Relaxed point defects in ZnBeS2 (Pna21)

Each is one defect in a periodic cell, named by the atoms that it adds and removes. Nearby atoms may have rearranged, and its site needn't be the most stable one. Unless it was free, the lattice is the bulk crystal's, which may come from another functional.

P in place of one S atom (Be16PS31Zn16, charge +1), relaxed in r2SCAN:
64
Lattice="-6.2384 -7.251 5.9496 6.2384 -7.251 5.9496 -6.2384 7.251 5.9496" pbc="T T T"
S -1.829 -0.361 2.157
S 0.681 -2.713 2.319
Be -0.159 -1.073 3.164
S -3.559 -2.859 5.107
S -0.373 -0.838 5.176
S -3.754 -6.241 5.304
S 2.499 -6.218 5.293
S -0.633 -4.664 5.343
S -3.731 1.005 5.283
Be -5.798 -6.351 5.825
Be 3.598 -4.504 5.92
Zn -2.569 -0.899 5.915
Be -5.765 0.906 5.941
Be -2.633 2.712 5.926
Zn -5.688 4.526 5.926
Be 0.488 -6.361 5.951
Be -2.658 -4.576 5.975
Zn 0.578 -2.786 5.991
Zn -5.733 -2.732 5.988
P -6.17 -6.48 7.943
S 3.513 -4.284 8.031
S -2.701 2.789 8.038
S 0.48 -6.49 8.078
S -2.8 -4.512 8.096
S -5.829 0.789 8.061
S -2.52 -1.045 8.24
S 0.596 -9.856 8.259
S -2.513 -8.281 8.271
S 0.575 -2.654 8.286
S -5.63 -2.599 8.3
Be -0.49 -0.937 8.845
Be -3.555 -10.02 8.907
Be -0.484 -8.148 8.95
Zn 2.621 -6.187 8.93
Zn -0.588 -4.585 8.926
Zn -6.821 -4.491 8.929
Be -3.612 -2.727 8.928
Be -6.728 -0.902 8.924
Zn -3.679 0.874 8.916
Zn -3.759 -6.463 8.983
Zn -6.772 2.686 8.984
Be 2.357 -10.384 9.08
S -0.371 -0.82 10.927
S -3.536 -10.071 11.019
S -0.425 -8.048 11.05
S -9.776 -2.835 11.033
S -6.666 -0.792 11.044
S -3.512 -2.786 11.073
S -0.632 -11.873 11.196
S -3.752 -6.226 11.27
S -6.855 -4.637 11.255
S -0.624 -4.646 11.258
Zn -2.485 -0.834 11.789
Zn -2.579 -8.15 11.909
Be -5.758 -6.326 11.911
Be -2.642 -4.518 11.875
Zn -5.69 -2.719 11.863
Zn -8.823 -0.907 11.891
S -5.81 -6.46 14.007
S -2.682 -4.39 14.019
S -2.513 -8.237 14.229
Zn -6.821 -4.556 14.842
Be -3.639 -9.913 14.871
Zn -3.664 -6.359 14.882

P in place of one S atom (Be16PS31Zn16, charge +3), loosely relaxed in r2SCAN:
64
Lattice="-6.2384 -7.251 5.9496 6.2384 -7.251 5.9496 -6.2384 7.251 5.9496" pbc="T T T"
S -1.816 -0.169 2.034
S 0.649 -2.646 2.304
Be -0.489 -1.265 3.165
S -3.576 -2.879 5.127
S -0.416 -0.869 5.117
S -3.639 -6.274 5.258
S 2.477 -6.218 5.305
S -0.612 -4.664 5.334
S -3.75 0.991 5.305
Be -5.587 -6.602 5.626
Zn -2.6 -0.897 5.939
Be -2.689 2.702 5.942
Zn -5.695 4.441 5.916
Be 0.474 -6.369 5.971
Be -2.615 -4.563 5.962
Be 3.474 -4.525 6.04
Zn 0.6 -2.797 5.968
Be -5.774 0.866 5.955
Zn -5.697 -2.724 6.078
P -6.402 -6.076 7.552
S 0.447 -6.504 8.093
S -2.732 -4.418 8.067
S 3.423 -4.233 8.119
S -5.833 0.8 8.066
S -2.77 2.808 8.07
S -2.531 -1.02 8.246
S 0.598 -9.87 8.285
S -2.494 -8.296 8.276
S 0.579 -2.631 8.25
S -5.609 -2.548 8.357
Be -0.511 -0.964 8.804
Zn -0.534 -4.547 8.924
Zn -3.702 0.867 8.931
Be -3.579 -9.979 8.955
Be -0.483 -8.172 8.975
Zn 2.536 -6.14 8.977
Zn -6.912 -4.302 9.036
Be -3.594 -2.698 8.96
Be -6.726 -0.865 8.955
Zn -6.754 2.681 8.987
Be 2.341 -10.431 9.11
Zn -3.285 -6.342 9.065
S -0.378 -0.924 10.882
S -3.497 -10.087 11.04
S -0.424 -8.113 11.073
S -9.786 -2.834 11.061
S -3.503 -2.809 11.084
S -6.643 -0.804 11.063
S -0.632 -4.701 11.247
S -3.737 -6.235 11.266
S -6.87 -4.655 11.3
S -0.618 -12.111 11.723
Zn -2.513 -0.84 11.709
Zn -2.574 -8.164 11.937
Be -5.751 -6.365 11.851
Be -2.628 -4.527 11.894
Zn -5.663 -2.712 11.864
Zn -8.771 -0.954 11.901
S -5.764 -6.511 13.973
S -2.66 -4.358 14.019
S -2.494 -8.238 14.239
Zn -6.81 -4.567 14.338
Zn -3.593 -6.34 14.835
Be -3.685 -9.845 14.915

P in place of one S atom (Be16PS31Zn16, charge +2, atomic moments summing to 0.6 μB), loosely relaxed in r2SCAN:
64
Lattice="-6.2384 -7.251 5.9496 6.2384 -7.251 5.9496 -6.2384 7.251 5.9496" pbc="T T T"
S -1.862 -0.362 2.126
S 0.675 -2.66 2.31
Be -0.304 -1.149 3.229
S -3.549 -2.851 5.095
S -0.395 -0.852 5.203
S -3.754 -6.244 5.314
S 2.499 -6.218 5.294
S -0.631 -4.666 5.324
S -3.737 1.007 5.296
Be -5.802 -6.363 5.777
Be 0.49 -6.363 5.943
Be 3.599 -4.511 5.905
Zn -2.594 -0.893 5.944
Be -5.77 0.901 5.942
Be -2.642 2.709 5.938
Zn -5.682 4.512 5.904
Be -2.651 -4.569 5.957
Zn 0.586 -2.807 5.991
Zn -5.717 -2.728 5.961
P -6.251 -6.51 7.888
S 3.544 -4.311 8.03
S -2.703 2.809 8.044
S 0.465 -6.493 8.068
S -2.767 -4.47 8.076
S -5.813 0.787 8.062
S 0.587 -9.862 8.256
S -2.523 -8.269 8.264
S 0.607 -2.669 8.281
S -5.612 -2.61 8.279
S -2.51 -1.037 8.255
Be -0.474 -0.946 8.833
Be -3.563 -10.005 8.92
Be -0.483 -8.15 8.95
Zn -0.574 -4.578 8.931
Be -3.598 -2.716 8.933
Be -6.736 -0.895 8.933
Zn -3.663 0.889 8.919
Zn -3.593 -6.387 9.017
Zn 2.564 -6.162 8.962
Zn -6.831 -4.416 9.002
Zn -6.774 2.688 8.972
Be 2.349 -10.389 9.075
S -0.373 -0.837 10.914
S -3.533 -10.071 11.024
S -0.429 -8.052 11.05
S -9.766 -2.84 11.033
S -6.663 -0.797 11.04
S -3.522 -2.801 11.067
S -0.633 -11.875 11.204
S -3.75 -6.23 11.279
S -6.855 -4.652 11.272
S -0.626 -4.652 11.26
Zn -2.503 -0.846 11.728
Zn -2.577 -8.158 11.924
Be -5.746 -6.341 11.922
Be -2.64 -4.521 11.883
Zn -5.689 -2.717 11.866
Zn -8.817 -0.91 11.88
S -5.805 -6.465 14.009
S -2.682 -4.392 14.018
S -2.505 -8.236 14.238
Zn -6.819 -4.561 14.838
Be -3.612 -9.911 14.88
Zn -3.663 -6.358 14.888

P in place of one S atom (Be40PS79Zn40, charge -1), relaxed in r2SCAN:
160
Lattice="0 14.5021 0 6.2384 7.251 -11.8992 -12.4768 7.251 -5.9496" pbc="T T T"
S -5.84 15.284 -15.74
S -2.677 17.327 -15.743
S -5.835 22.572 -15.744
S -2.709 24.576 -15.738
S -2.506 13.491 -15.526
P -5.604 19.172 -15.502
S -2.467 20.741 -15.524
S -5.622 26.394 -15.529
Be -3.599 11.788 -14.89
Be -6.716 13.593 -14.894
Be -0.484 13.589 -14.891
Zn -3.691 15.426 -14.896
Zn -0.551 17.222 -14.885
Zn -6.728 17.307 -14.899
Be -3.611 19.041 -14.889
Be -6.715 20.83 -14.89
Be -0.469 20.85 -14.891
Zn -3.683 22.62 -14.893
Zn -6.786 24.479 -14.888
Zn -0.558 24.475 -14.886
S -3.532 11.674 -12.763
S 2.707 11.673 -12.767
S -6.652 13.703 -12.765
S -0.414 13.704 -12.766
S 2.707 18.925 -12.764
S -0.408 20.959 -12.764
S -3.515 18.919 -12.745
S -6.665 20.976 -12.744
S -0.616 9.858 -12.559
S -3.739 15.524 -12.559
S 2.508 15.513 -12.555
S -0.61 17.107 -12.556
S -3.738 22.766 -12.557
S 2.503 22.77 -12.558
S -6.856 24.367 -12.556
S -6.872 17.087 -12.54
Zn -5.699 19.014 -11.962
Be -2.641 9.959 -11.918
Be 3.614 9.964 -11.907
Zn -5.69 11.775 -11.903
Zn 0.558 11.772 -11.905
Zn -8.804 13.606 -11.908
Zn -2.571 13.618 -11.911
Zn 3.7 13.597 -11.897
Be -5.766 15.417 -11.91
Be 0.486 15.412 -11.917
Be -8.874 17.211 -11.91
Be -2.637 17.221 -11.91
Be 3.6 17.215 -11.913
Zn 0.551 19.024 -11.908
Zn -2.57 20.846 -11.91
Zn -8.803 20.854 -11.904
Zn 3.675 20.861 -11.907
Be -5.765 22.663 -11.907
Be 0.484 22.662 -11.912
Be -8.879 24.466 -11.917
S 0.41 8.039 -9.789
S -8.946 10.075 -9.796
S -2.707 10.078 -9.791
S 3.531 10.071 -9.791
S -5.826 15.296 -9.783
S 0.402 15.296 -9.794
S -8.952 17.332 -9.784
S -2.71 17.331 -9.785
S 3.524 17.333 -9.789
S -5.83 22.55 -9.781
S 3.731 6.232 -9.583
S -5.627 11.891 -9.577
S 0.611 11.89 -9.583
S -8.742 13.49 -9.586
S -2.509 13.484 -9.583
S 3.713 13.499 -9.579
S -5.629 19.145 -9.601
S 0.608 19.14 -9.584
S -8.749 20.737 -9.576
S -2.509 20.736 -9.58
Be 2.649 11.782 -8.951
Zn -3.675 8.147 -8.934
Zn 2.577 8.163 -8.936
Zn -6.798 9.98 -8.924
Zn -0.548 9.976 -8.938
Be -9.834 11.787 -8.939
Be -3.603 11.785 -8.939
Be -6.722 13.592 -8.931
Be -0.485 13.586 -8.943
Zn -9.914 15.4 -8.925
Zn -3.674 15.399 -8.932
Zn 2.561 15.391 -8.933
Zn -6.791 17.24 -8.945
Zn -0.557 17.224 -8.933
Be -9.841 19.039 -8.931
Be -3.615 19.039 -8.945
Be 2.634 19.04 -8.943
Be -6.723 20.835 -8.938
Be -0.488 20.839 -8.94
Zn -9.916 22.653 -8.923
S 2.702 4.422 -6.819
S -0.417 6.451 -6.817
S -9.77 11.667 -6.842
S -3.534 11.671 -6.814
S 2.705 11.67 -6.816
S -6.658 13.703 -6.81
S -0.417 13.704 -6.818
S -9.774 18.922 -6.808
S -3.54 18.92 -6.818
S -6.656 20.952 -6.811
S -9.978 8.27 -6.603
S -3.732 8.264 -6.608
S 2.497 8.263 -6.609
S -6.85 9.856 -6.605
S -0.616 9.859 -6.61
S -9.975 15.51 -6.604
S -3.733 15.514 -6.608
S 2.496 15.519 -6.606
S -6.858 17.105 -6.612
S -0.619 17.11 -6.609
Zn 0.551 4.52 -5.951
Zn -2.57 6.347 -5.954
Be -12.01 8.174 -5.956
Be -5.757 8.158 -5.964
Be 0.481 8.159 -5.966
Be -8.882 9.978 -5.963
Be -2.637 9.963 -5.965
Zn -5.693 11.771 -5.951
Zn 0.558 11.773 -5.957
Be -12.005 15.401 -5.965
Be -5.758 15.408 -5.966
Be 0.479 15.412 -5.964
Be -8.882 17.208 -5.962
Be -2.641 17.215 -5.966
Zn -5.694 19.015 -5.957
Zn -11.918 11.778 -5.853
Zn -8.824 13.58 -5.937
Zn -2.567 13.601 -5.948
Zn -11.93 19.029 -5.948
Zn -8.816 20.86 -5.948
S -5.814 8.038 -3.842
S 0.411 8.05 -3.847
S -2.701 10.079 -3.842
S -5.808 15.303 -3.843
S 0.411 15.296 -3.845
S -2.703 17.335 -3.847
S -5.625 4.637 -3.635
S 0.617 4.642 -3.638
S -2.506 6.233 -3.636
S -5.613 11.89 -3.629
S 0.616 11.891 -3.634
S -2.5 13.484 -3.629
Zn -0.55 2.729 -2.97
Be -3.601 4.535 -2.987
Be -0.482 6.343 -2.989
Zn -3.667 8.146 -2.975
Zn -0.549 9.979 -2.973
Be -3.597 11.786 -2.988
Be -0.478 13.59 -2.987
Zn -3.659 15.407 -2.976
S -0.411 6.455 -0.892
S -0.413 13.705 -0.868
S -0.619 2.608 -0.677
S -0.617 9.864 -0.656
